Relaxed surfaces of KCB4N3 (Cmcm)

Miller indices refer to the conventional cell with roughly a = 5.1 Å, b = 8.9 Å, c = 10.7 Å. A slab's termination, or an adsorbate's site, needn't be the most stable one. Unless it was free, the lattice is the bulk crystal's, which may come from another functional.

A (001) slab (16 B, 4 C, 4 K and 12 N atoms), relaxed in r2SCAN:
36
Lattice="5.1187 0 0 0.0034 8.8679 0 0 0 26.2835" pbc="T T F"
K 4.739 0.26 8.038
C 1.207 8.196 10.275
B 1.216 0.811 10.433
B 1.206 5.235 10.429
N 2.49 5.976 10.448
N 5.047 5.975 10.43
B 2.492 7.44 10.388
B 5.046 7.432 10.393
B 3.754 0.809 10.541
N 2.485 1.541 10.506
N 5.049 1.536 10.526
B 2.485 3.021 10.508
B 5.053 3.026 10.545
N 1.211 3.756 10.499
B 3.771 5.241 10.472
N 3.771 8.189 10.472
C 3.768 3.759 10.574
K 2.405 4.493 13.14
K 0.16 8.809 13.144
C 3.912 0.675 15.709
B 2.627 1.408 15.738
B 3.926 3.625 15.742
N 1.35 0.678 15.785
B 0.076 1.413 15.775
N 0.076 2.893 15.778
N 2.631 2.898 15.758
N 3.913 5.112 15.811
N 0.074 7.325 15.835
B 3.912 8.061 15.812
B 1.345 3.623 15.851
B 0.072 5.862 15.896
B 2.637 5.87 15.89
N 2.636 7.327 15.854
B 1.358 8.067 15.854
C 1.357 5.106 16.009
K 2.941 4.174 18.246

A (001) slab (8 B, 2 C, 2 K and 6 N atoms), relaxed in r2SCAN with the first 9 atoms held:
18
Lattice="5.1187 0 0 2.5577 4.4339 0 0 0 23.6026" pbc="T T F"
K 0 0 10.461
C 1.266 0.731 13.142
N 3.83 0.733 13.142
B 2.551 1.474 13.142
B 5.104 1.481 13.142
N 5.104 2.948 13.142
N 2.549 2.951 13.142
B 3.833 3.681 13.142
B 6.377 3.684 13.142
B 1.179 0.681 7.812
B 3.73 0.695 7.833
N 2.458 1.42 7.83
B 2.466 2.884 7.833
N 5.009 1.418 7.866
B 4.999 2.887 7.871
N 3.731 3.631 7.866
C 6.293 3.635 7.907
K 0.007 0.004 15.744
